Relaxed surfaces of YCoAl (Pnma)

Miller indices refer to the conventional cell with roughly a = 6.7 Å, b = 4.1 Å, c = 7.7 Å. A slab's termination, or an adsorbate's site, needn't be the most stable one. Unless it was free, the lattice is the bulk crystal's, which may come from another functional.

A (101) slab with N added as an adsorbate (Al16Co16NY16), relaxed in RPBE with the first 28 atoms held:
49
Lattice="8.1372 0 0 0 10.4785 0 0 0 24.1564" pbc="T T F"
Y 3.051 10.072 6.442
Y 7.12 10.072 6.442
Co 1.017 7.975 6.636
Co 5.086 7.975 6.636
Y 1.017 5.174 6.705
Y 5.086 5.174 6.705
Al 3.051 2.707 7.276
Al 7.12 2.707 7.276
Co 1.017 1.217 7.702
Co 5.086 1.217 7.702
Al 3.051 7.303 7.788
Al 7.12 7.303 7.788
Co 3.051 4.802 8.615
Co 7.12 4.802 8.615
Al 1.017 9.252 8.669
Al 5.086 9.252 8.669
Al 1.017 3.307 9.215
Al 5.086 3.307 9.215
Y 3.051 0.953 9.745
Y 7.12 0.953 9.745
Y 1.017 6.448 10.042
Y 5.086 6.448 10.042
Co 3.051 8.472 10.079
Co 7.12 8.472 10.079
Co 1.017 2.006 11.577
Co 5.086 2.006 11.577
Y 3.051 4.03 11.614
Y 7.12 4.03 11.614
Y 1.029 9.522 11.896
Y 5.074 9.522 11.896
Al 7.12 7.179 12.412
Al 3.051 7.229 12.461
Al 3.051 1.234 12.934
Al 7.12 1.236 12.975
Co 1.01 5.696 13.024
Co 5.093 5.696 13.024
Al 1.05 3.204 13.883
Al 5.053 3.204 13.883
Co 7.12 9.264 13.913
Co 3.051 9.283 14.097
Al 1.027 7.809 14.369
Al 5.076 7.809 14.369
N 3.051 0.462 14.912
Y 3.051 5.358 14.928
Y 7.12 5.375 14.936
Co 3.051 2.37 14.991
Co 7.12 2.582 14.997
Y 0.813 0.417 15.325
Y 5.29 0.417 15.325

A (101) slab with N added as an adsorbate (Al16Co16NY16), relaxed in RPBE with the first 28 atoms held:
49
Lattice="8.1372 0 0 0 10.4785 0 0 0 24.1564" pbc="T T F"
Y 3.051 10.072 6.442
Y 7.12 10.072 6.442
Co 1.017 7.975 6.636
Co 5.086 7.975 6.636
Y 1.017 5.174 6.705
Y 5.086 5.174 6.705
Al 3.051 2.707 7.276
Al 7.12 2.707 7.276
Co 1.017 1.217 7.702
Co 5.086 1.217 7.702
Al 3.051 7.303 7.788
Al 7.12 7.303 7.788
Co 3.051 4.802 8.615
Co 7.12 4.802 8.615
Al 1.017 9.252 8.669
Al 5.086 9.252 8.669
Al 1.017 3.307 9.215
Al 5.086 3.307 9.215
Y 3.051 0.953 9.745
Y 7.12 0.953 9.745
Y 1.017 6.448 10.042
Y 5.086 6.448 10.042
Co 3.051 8.472 10.079
Co 7.12 8.472 10.079
Co 1.017 2.006 11.577
Co 5.086 2.006 11.577
Y 3.051 4.03 11.614
Y 7.12 4.03 11.614
Y 1.017 9.486 11.933
Y 5.086 9.511 11.891
Al 3.044 7.149 12.458
Al 7.127 7.149 12.458
Al 3.059 1.215 12.961
Al 7.112 1.215 12.961
Co 1.017 5.705 13.049
Co 5.086 5.68 13.012
Al 1.017 3.171 13.823
Al 5.086 3.186 13.869
Co 3.063 9.293 13.937
Co 7.108 9.293 13.937
Al 5.086 7.77 14.355
Al 1.017 7.86 14.483
Co 3.039 2.472 14.985
Co 7.133 2.472 14.985
Y 2.988 5.314 15.114
Y 7.183 5.314 15.114
Y 5.086 0.407 15.212
Y 1.017 0.474 15.218
N 1.017 6.196 15.289

A (101) slab with N added as an adsorbate (Al16Co16NY16), relaxed in RPBE with the first 28 atoms held:
49
Lattice="8.1372 0 0 0 10.4785 0 0 0 24.1564" pbc="T T F"
Y 3.051 10.072 6.442
Y 7.12 10.072 6.442
Co 1.017 7.975 6.636
Co 5.086 7.975 6.636
Y 1.017 5.174 6.705
Y 5.086 5.174 6.705
Al 3.051 2.707 7.276
Al 7.12 2.707 7.276
Co 1.017 1.217 7.702
Co 5.086 1.217 7.702
Al 3.051 7.303 7.788
Al 7.12 7.303 7.788
Co 3.051 4.802 8.615
Co 7.12 4.802 8.615
Al 1.017 9.252 8.669
Al 5.086 9.252 8.669
Al 1.017 3.307 9.215
Al 5.086 3.307 9.215
Y 3.051 0.953 9.745
Y 7.12 0.953 9.745
Y 1.017 6.448 10.042
Y 5.086 6.448 10.042
Co 3.051 8.472 10.079
Co 7.12 8.472 10.079
Co 1.017 2.006 11.577
Co 5.086 2.006 11.577
Y 3.051 4.03 11.614
Y 7.12 4.03 11.614
Y 1.017 9.541 11.922
Y 5.086 9.55 11.914
Al 3.056 7.169 12.419
Al 7.115 7.169 12.419
Al 3.061 1.238 13.045
Al 7.11 1.238 13.045
Co 1.017 5.664 13.002
Co 5.086 5.675 13.05
Al 1.017 3.236 13.692
Al 5.086 3.159 14.001
Co 3.073 9.257 13.955
Co 7.098 9.257 13.955
Al 1.017 7.713 14.335
Al 5.086 7.762 14.38
Y 3.062 5.333 14.929
Y 7.11 5.333 14.929
Co 2.791 2.544 15.115
Co 7.381 2.544 15.115
Y 5.086 0.397 15.22
Y 1.017 0.151 15.298
N 1.017 2.445 15.552
